Relaxed structures: amorphous Hf64La18Y11Al7 oxide

A learned potential made each cell by melting and quenching, and DFT then relaxed it at 0 K.

A cell of the glass, with its volume free (Al2Hf23La6O64Y4), relaxed in r2SCAN+rVV10:
99
Lattice="10.919 0 0 0 10.919 0 0 0 10.919" pbc="T T T"
Hf 0.66 2.082 0.19
Hf 7.573 7.431 0.207
O 0.853 8.875 0.224
Hf 2.311 10.335 0.215
O 9.634 7.142 0.323
O 7.195 9.389 0.325
O 6.562 1.652 0.409
Hf 1.828 7.129 0.369
O 5.586 7.207 0.37
O 4.387 10.904 0.605
O 3.274 8.548 0.722
O 3.314 5.726 0.847
Al 3.488 3.964 1.028
O 1.842 3.395 1.163
O 1.189 0.475 1.551
O 10.134 1.962 1.648
La 6.338 0.058 2.086
O 7.068 3.677 2.142
Hf 9.862 6.619 2.23
O 7.817 7.145 2.247
O 9.967 4.704 2.322
O 1.002 6.909 2.264
La 5.386 6.29 2.458
O 9.76 9.507 2.581
O 4.258 4.081 2.654
Hf 8.873 3.107 2.772
Hf 10.612 0.414 2.999
O 8.305 1.073 3.294
O 5.011 1.499 3.449
La 1.989 4.839 3.367
Hf 5.812 3.264 3.816
O 3.642 6.753 3.909
La 2.009 8.547 3.923
O 6.74 9.426 3.945
O 3.928 9.784 3.878
O 1.231 10.731 4.14
O 10.339 2.281 4.176
O 1.899 2.75 4.194
O 9.708 7.156 4.18
Hf 8.641 8.903 4.174
Y 3.136 0.942 4.56
O 7.786 3.225 4.624
O 5.805 5.167 4.584
O 9.555 10.551 4.962
O 0.32 5.038 5.079
Hf 8.829 1.543 5.334
Hf 5.212 9.345 5.382
Hf 0.577 3.09 5.707
Hf 4.517 6.247 5.734
O 3.087 4.795 5.787
O 6.181 7.516 5.785
O 5.421 2.722 5.977
O 0.854 8.083 5.98
O 4.491 0.137 6.144
Hf 10.343 6.585 6.09
O 9.1 8.501 6.244
O 3.633 8.144 6.305
O 9.577 3.336 6.499
O 10.647 1.23 6.576
O 2.204 2.312 6.707
Y 7.378 4.09 6.804
O 6.694 9.916 6.806
Hf 10.536 10.025 6.82
O 7.756 1.673 7.029
Hf 3.874 3.511 7.118
O 8.5 6.134 7.06
O 1.647 10.477 7.051
O 5.295 5.112 7.32
Hf 5.896 0.883 7.404
Hf 7.358 8.016 7.416
O 0.338 5.733 7.704
Hf 2.146 8.605 7.779
O 4.026 1.708 8.253
Hf 9.61 2.062 8.304
O 9.382 10.822 8.253
Hf 2.037 1.073 8.404
O 0.194 8.702 8.355
O 5.768 7.734 8.627
O 8.622 3.877 8.739
O 2.978 4.401 8.7
Al 1.643 5.49 8.843
O 6.229 2.785 8.863
O 0.584 2.577 8.959
O 2.587 7.044 9.116
O 5.773 0.063 9.176
O 8.41 7.848 9.182
O 3 9.916 9.151
Y 9.555 5.852 9.263
La 4.901 5.677 9.606
O 0.702 0.276 9.906
Hf 4.815 1.581 10.241
Y 5.058 9.152 10.191
La 9.787 9.681 10.24
O 9.142 2.027 10.287
O 0.702 5.638 10.311
O 2.693 1.504 10.405
Hf 7.443 3.231 10.399
O 7.425 5.348 10.499
O 4.756 3.56 10.858

A cell of the glass, with its volume free (Al3Hf22La7O65Y4), relaxed in r2SCAN+rVV10:
101
Lattice="11.0167 0 0 0 11.0167 0 0 0 11.0167" pbc="T T T"
O 8.654 2.56 0.012
O 7.606 8.152 0.031
Hf 10.479 9.771 0.14
O 5.1 1.723 0.231
Y 6.127 6.527 0.296
O 10.683 5.154 0.495
O 8.14 5.309 0.504
O 2.505 3.749 0.7
Hf 4.463 3.541 1.026
O 10.213 7.949 1.022
O 4.734 7.918 1.07
O 0.86 10.33 1.411
O 9.193 10.677 1.433
Hf 9.218 3.879 1.554
La 7.079 1.125 1.667
O 6.643 3.532 1.749
La 3.334 10.919 1.738
O 2.268 6.47 1.758
O 0.079 3.095 1.948
O 4.718 5.213 2.108
Hf 1.384 4.681 2.199
La 7.898 8.719 2.43
O 2.906 8.853 2.409
O 5.657 10.412 2.456
Y 10.736 0.95 2.605
O 4.213 2.175 2.573
O 6.605 6.821 2.64
Hf 4.099 7.153 2.785
O 8.895 2.266 2.9
La 0.827 8.094 2.988
O 8.607 4.97 3.221
Hf 6.526 4.842 3.315
O 1.684 0.941 3.532
O 0.171 5.749 3.457
O 2.443 4.081 3.862
O 9.567 7.971 3.874
O 7.475 0.401 4.048
Hf 3.158 2.115 4.229
O 4.716 8.327 4.303
Al 8.068 2.03 4.419
Hf 5.64 10.345 4.498
O 6.777 3.214 4.588
O 5.135 5.703 4.597
Hf 9.588 6.102 4.583
O 2.615 6.793 4.624
O 10.471 0.083 4.662
O 3.864 0.253 4.714
O 7.129 8.906 4.8
O 1.69 9.233 4.945
Hf 3.376 5.131 5.444
O 7.661 6.185 5.529
Hf 1.228 0.008 5.575
O 4.2 3.146 5.666
Hf 6.054 7.428 5.705
O 8.699 2.049 6.048
Hf 3.051 8.292 6.049
La 8.777 10.123 5.965
O 1.924 1.87 6.056
O 6.116 0.332 6.271
O 9.926 4.897 6.264
O 4.898 9.093 6.439
O 9.867 7.641 6.556
Y 6.24 2.597 6.706
O 4.325 6.552 6.779
Al 9.265 3.423 6.968
O 2.508 4.596 7.296
O 0.253 10.218 7.293
O 2.843 10.409 7.301
Al 4.725 10.614 7.264
Hf 3.117 2.675 7.472
O 7.773 4.256 7.54
Hf 8.564 6.253 7.458
O 1.9 7.665 7.529
O 7.269 7.969 7.453
O 4.528 1.275 7.97
Hf 0.088 8.225 8.036
O 4.9 3.821 8.051
O 8.441 10.634 8.214
O 9.873 2.798 8.496
Hf 4.121 5.591 8.654
O 7.013 1.987 8.827
O 5.576 9.97 8.77
O 1.897 2.034 8.935
O 10.403 6.253 8.876
Hf 1.708 10.983 8.995
Hf 7.416 9.127 9.202
O 7.762 6.185 9.302
Hf 8.95 1.215 9.404
O 4.882 7.186 9.524
O 9.511 8.599 9.477
Hf 5.593 0.76 9.642
Y 7.251 4.01 9.736
La 0.857 4.207 9.677
O 2.489 5.8 9.743
O 1.024 9.133 9.755
O 10.74 0.423 9.925
O 3.22 10.705 10.264
O 5.236 4.634 10.425
O 7.317 10.991 10.47
Hf 9.386 6.692 10.644
La 2.938 7.943 10.682

A cell of the glass, with its volume free (Al2Hf23La6O64Y4), relaxed in r2SCAN+rVV10:
99
Lattice="11.1659 0 0 0 11.1659 0 0 0 11.1659" pbc="T T T"
O 3.921 1.711 0.122
O 0.113 8.849 0.18
Al 3.509 3.464 0.319
Hf 5.782 0.974 0.358
Y 3.984 6.807 0.612
O 7.008 6.397 0.699
Hf 11.151 3.396 0.844
Hf 7.004 4.376 0.783
O 9.03 4.174 0.869
La 10.558 6.733 1.025
O 4.689 4.511 1.147
O 2.014 3.693 1.245
O 8.02 8.606 1.499
O 6.409 2.526 1.606
O 5.617 11.156 2.007
O 5.268 7.93 2.064
Y 0.583 9.755 2.105
O 0.218 4.984 2.4
O 2.702 9.37 2.448
O 10.6 2.522 2.606
O 3.024 6.399 2.726
Hf 7.07 7.088 2.707
O 1.211 0.539 2.912
O 6.818 4.915 2.905
O 9.005 6.352 2.929
La 7.658 10.484 3.009
La 3.44 0.472 3.061
Hf 2.111 4.666 3.051
O 11.102 7.94 3.059
O 9.955 10.584 3.122
O 3.469 3.017 3.242
Hf 5.342 3.548 3.376
La 9.146 4.095 3.527
Hf 3.897 8.247 3.511
Hf 10.741 1.037 3.898
O 8.69 1.575 4.142
O 8.083 8.365 4.117
O 4.506 9.926 4.421
O 5.808 7.247 4.477
Hf 9.898 7.381 4.514
O 5.864 2.136 4.725
O 1.506 4.267 4.933
O 4.625 4.786 4.886
O 9.882 5.435 5.214
O 7.068 10.622 5.344
O 2.819 1.116 5.387
O 3.3 7.478 5.441
Al 4.72 6.387 5.564
Hf 7.524 1.391 5.733
O 0.472 7.184 5.737
O 0.995 9.94 5.651
O 11.1 1.46 5.891
Y 7.002 8.486 6.028
Hf 0.432 5.238 6.328
La 4.708 0 6.353
La 3.464 3.313 6.455
O 9.064 7.991 6.561
Hf 1.811 8.388 6.612
Hf 1.539 0.352 6.74
O 8.341 2.922 6.715
O 5.428 6.835 7.112
O 2.199 5.017 7.403
O 3.04 9.894 7.373
O 8.752 0.452 7.517
O 6.309 1.287 7.504
O 5.456 3.935 7.633
O 10.759 3.91 7.601
Hf 10.078 1.988 7.696
O 6.047 9.704 7.753
O 3.009 1.412 7.945
O 10.98 6.301 8.218
O 0.43 9.092 8.312
O 0.525 1.051 8.416
O 7.821 5.132 8.383
O 2.367 7.508 8.433
Hf 9.912 8.095 8.351
Hf 7.125 2.977 8.474
Hf 5.83 5.588 8.75
Y 4.448 8.408 8.672
Hf 7.293 10.913 8.799
Hf 9.699 4.923 9.118
O 8.572 9.354 9.245
O 9.11 2.936 9.266
Hf 1.985 5.512 9.378
O 6.195 7.44 9.603
O 4.027 5.87 9.684
Hf 2.05 1.425 9.809
O 6.986 1.456 9.923
O 2.664 3.601 9.904
O 9.186 6.966 10.025
O 6.339 4.053 10.119
Hf 1.668 8.817 10.08
O 2.096 10.736 10.354
O 0.085 4.812 10.467
O 3.65 8.629 10.597
O 6.55 10.215 10.64
Hf 7.565 8.27 10.748
O 0.492 1.868 10.97
O 1.777 6.798 10.978

A cell of the glass, with its volume free (Al3Hf23La7O67Y4), relaxed in r2SCAN+rVV10:
104
Lattice="11.0155 0 0 0 11.0155 0 0 0 11.0155" pbc="T T T"
Hf 4.283 3.269 0.004
Al 1.291 2.785 0.116
La 10.924 6.459 0.221
Hf 8.838 10.168 0.181
O 5.518 1.385 0.308
O 2.704 1.415 0.435
Hf 7.399 2.159 0.363
O 8.392 6.031 0.365
Hf 6.85 7.604 0.438
O 3.734 5.162 0.591
O 0.85 4.352 0.818
O 4.935 7.779 0.88
O 8.823 3.545 0.983
O 10.263 8.996 1.015
O 9.151 0.985 1.091
O 6.04 3.731 1.113
O 1.977 7.109 1.417
O 7.244 9.623 1.507
O 0.644 1.924 1.634
O 4.236 10.675 1.716
Al 9.978 2.415 1.825
O 3.592 3.011 2.081
O 1.526 10.417 2.064
Hf 8.305 5.16 2.317
O 7.116 6.849 2.325
O 6.953 1.706 2.407
O 10.179 5.893 2.457
Hf 2.636 1.048 2.647
La 2.258 5.033 2.557
Hf 6.081 10.898 2.641
La 3.364 8.681 2.755
Hf 5.493 3.039 3.013
La 10.86 9.211 3.285
O 9.664 3.195 3.379
O 4.642 1.282 3.671
O 6.97 4.222 3.726
O 5.443 9.29 3.791
O 0.96 7.243 3.957
Y 7.155 7.919 4.219
O 2.763 10.532 4.232
O 3.587 6.836 4.331
O 1.65 1.964 4.371
O 8.565 6.11 4.362
O 4.076 4.157 4.532
Hf 10.57 5.891 4.526
O 6.963 0.175 4.552
O 10.552 0.525 4.574
O 0.959 4.378 4.561
O 8.905 9.185 4.593
Hf 10.603 2.674 5.029
Al 4.608 5.736 5.204
Hf 8.679 0.049 5.427
O 6.266 6.307 5.465
Hf 1.351 0.119 5.651
Hf 2.516 3.378 5.748
Hf 7.638 4.68 5.669
O 0.649 9.292 5.676
La 4.812 10.859 5.692
O 9.701 4.399 5.893
Y 1.993 7.515 5.959
O 9.079 1.914 6.157
O 10.786 6.804 6.324
O 6.301 3.393 6.366
O 2.952 1.213 6.477
O 3.512 9.138 6.639
O 2.017 5.257 6.846
O 0.836 2.915 6.925
O 4.39 5.899 6.946
O 6.491 8.658 7.237
O 8.61 10.443 7.326
O 3.614 3.315 7.439
O 0.584 0.418 7.467
O 6.124 0.798 7.57
O 7.578 5.551 7.576
Y 10.973 5.09 7.736
Hf 5.969 6.841 7.803
La 10.28 8.695 7.775
Hf 5.651 2.739 8.116
O 1.443 8.224 8.139
Hf 2.207 1.772 8.392
La 9.7 1.528 8.497
Hf 3.212 5.127 8.526
Hf 3.158 9.048 8.584
Hf 6.902 10.217 8.563
O 9.73 3.866 9.025
O 4.098 7.196 8.987
O 9.784 6.507 9.066
O 2.54 10.922 9.166
O 4.216 1.737 9.317
O 4.937 4.333 9.336
O 5.066 9.884 9.354
O 7.211 3.154 9.487
Hf 8.222 5.124 9.508
O 1.828 6.08 9.699
O 6.583 6.55 9.712
O 10.231 10.277 9.709
O 2.401 3.466 9.759
O 0.608 1.713 9.868
O 7.772 0.551 9.956
O 7.739 8.904 10.021
Hf 4.122 0.082 10.669
O 2.8 9.117 10.759
Y 0.994 10.65 10.946
Hf 3.315 6.998 10.951

A cell of the glass, with its volume free (Al2Hf23La6O64Y4), relaxed in r2SCAN+rVV10:
99
Lattice="10.9416 0 0 0 10.9416 0 0 0 10.9416" pbc="T T T"
La 10.707 0.093 0.037
O 4.626 5.327 0.204
Y 4.301 0.033 0.265
O 6.428 0.387 0.62
O 7.285 5.426 0.741
O 9.79 4.493 0.943
Hf 2.325 8.273 0.925
O 2.19 4.175 1.024
Hf 5.825 6.769 0.993
Hf 9.065 6.334 1.097
O 0.213 7.147 1.171
O 1.793 10.107 1.403
La 7.703 3.022 1.518
O 4.395 8.371 1.478
O 7.599 7.929 1.599
Hf 0.376 3.334 1.676
O 9.202 0.565 1.754
Hf 7.636 10.171 1.797
Hf 3.542 2.79 1.925
O 5.487 3.457 2.102
O 4.147 0.831 2.406
O 2.419 7.171 2.643
O 1.71 2.109 2.701
O 9.751 2.711 3.019
O 9.401 6.401 3.102
O 5.5 6.626 3.121
O 7.132 1.019 3.163
Hf 0.573 6.653 3.175
Al 4.791 8.345 3.208
O 6.116 9.562 3.234
O 0.605 4.637 3.289
O 8.823 9.685 3.538
O 3.552 3.915 3.634
O 7.43 4.523 3.573
La 2.061 10.731 3.673
Hf 5.455 4.544 3.846
Hf 9.052 0.969 3.902
Y 7.844 7.726 3.86
Hf 5.354 0.624 4.113
O 0.508 8.318 4.267
O 3.708 9.071 4.32
Y 9.373 4.389 4.446
O 10.891 0.415 4.48
O 5.798 2.548 4.923
O 3.498 1.105 5.012
La 1.772 3.314 5.03
O 10.817 5.788 5.426
O 8.603 2.45 5.468
O 6.446 7.722 5.526
Hf 10.417 9.602 5.476
La 2.632 7.712 5.837
O 8.643 10.869 5.762
O 2.726 5.353 5.871
O 9.019 8.139 5.901
O 5.781 10.733 5.914
O 5.539 4.907 5.954
O 1.448 9.789 6.043
Hf 6.904 3.186 6.443
O 8.148 5.016 6.43
Hf 7.229 9.495 6.413
O 10.821 2.576 7.115
O 2.687 3.003 7.11
Hf 9.96 6.333 7.088
Hf 6.584 6.372 7.118
La 3.979 0.925 7.284
Hf 9.384 1.237 7.313
Hf 3.88 4.725 7.349
O 10.485 10.464 7.445
O 3.292 9.434 7.578
O 7.391 1.711 7.706
O 4.109 6.839 7.697
O 0.423 7.755 7.736
O 5.156 2.972 7.891
O 6.312 8.339 7.884
O 8.284 6.917 8.124
Hf 1.325 9.855 8.125
O 7.954 10.059 8.23
O 5.883 5.205 8.597
O 10.89 5.374 8.648
O 1.857 0.714 8.765
Y 1.161 2.915 8.813
Hf 4.531 8.532 8.83
O 3.089 4.35 9.245
O 5.375 10.688 9.156
O 9.295 1.193 9.364
Hf 7.8 8.408 9.457
Hf 7.294 0.646 9.619
Hf 0.324 7.059 9.74
Hf 5.299 3.663 9.841
O 0.741 9.039 9.965
O 6.906 2.632 10.235
O 9.341 7.353 10.313
O 6.03 7.901 10.291
O 3.374 9.159 10.295
O 2.197 6.706 10.428
O 8.328 9.931 10.735
Al 2.927 5.183 10.77
O 0.488 2.281 10.905
O 4.076 2.276 10.879

A cell of the glass, with its volume free (Al3Hf22La6O62Y3), relaxed in r2SCAN+rVV10:
96
Lattice="10.8707 0 0 0 10.8707 0 0 0 10.8707" pbc="T T T"
O 9.962 8.061 0.025
O 1.938 8.039 0.056
O 4.981 0.845 0.325
Hf 0.709 1.715 0.264
Hf 0.519 9.43 0.384
O 2.679 2.594 0.506
O 2.036 0.12 0.739
Hf 8.475 6.832 0.707
O 3.884 6.631 1.029
O 6.966 9.744 1.191
O 10.241 0.353 1.489
O 5.777 3.696 1.603
O 6.598 6.423 1.681
Hf 8.128 0.512 1.793
O 9.618 5.488 1.833
O 0.662 2.98 1.974
Y 3.836 0.414 2.103
O 8.333 2.594 2.1
Al 2.443 3.222 2.122
Hf 4.943 5.464 2.298
Y 2.689 8.09 2.279
O 0.455 8.904 2.301
O 4.54 9.228 2.326
O 8.449 7.991 2.374
Hf 6.382 8.295 2.627
O 2.754 4.854 2.708
Hf 9.87 3.794 2.82
O 6.353 1.063 2.934
O 3.337 2.218 3.215
Hf 6.793 3.076 3.516
Hf 0.029 10.621 3.514
O 8.615 10.567 3.482
Y 10.117 7.403 3.578
O 2.042 10.628 3.578
O 5.096 6.928 3.748
O 1.62 7.129 3.925
O 5.277 4.313 4.033
Al 1.797 5.404 4.092
O 0.077 4.949 4.23
O 10.391 1.637 4.268
O 8.438 4.112 4.269
O 6.635 8.95 4.519
Hf 6.929 0.111 4.78
O 10.613 9.182 4.903
O 8.499 6.912 5.12
O 6.893 2.163 5.246
La 3.075 1.156 5.31
Al 4.413 4.644 5.551
O 2.726 5.256 5.561
Hf 6.038 7.345 5.762
O 5.227 0.097 5.934
Hf 9.356 5.255 5.874
O 8.373 0.119 6.066
Hf 9.899 1.676 6.222
O 4.05 3.155 6.338
La 1.992 7.743 6.313
O 5.592 5.546 6.456
O 4.455 8.218 6.538
O 1.123 1.603 6.558
O 2.519 10.004 6.551
O 10.29 3.6 6.844
O 10.695 6.504 6.756
La 9.235 8.877 6.85
La 5.936 2.254 7.443
O 8.135 4.969 7.417
O 7.132 7.645 7.431
O 10.231 0.21 7.565
La 1.863 3.712 7.66
Hf 4.371 9.975 7.662
O 3.602 1.137 7.782
O 8.506 2.11 7.897
O 0.585 8.839 8.007
Hf 1.347 10.832 8.015
O 2.505 6.494 8.498
O 5.872 0.103 8.626
Hf 6.954 6.113 8.764
Hf 9.261 3.876 8.871
O 8.315 9.757 9.044
Hf 9.096 0.709 9.233
O 1.574 1.818 9.24
O 0.328 4.484 9.162
O 2.896 10.183 9.216
La 0.289 6.777 9.257
O 4.91 8.677 9.33
O 5.14 5.801 9.428
O 4.755 2.801 9.494
O 7.248 3.751 9.62
O 8.844 5.745 9.786
Hf 3.485 1.237 9.856
Hf 3.785 7.127 9.901
O 0.031 10.862 9.92
Hf 6.603 9.655 10.044
O 9.853 2.401 10.241
O 7.143 7.622 10.215
O 7.557 0.971 10.64
Hf 6.185 2.61 10.836
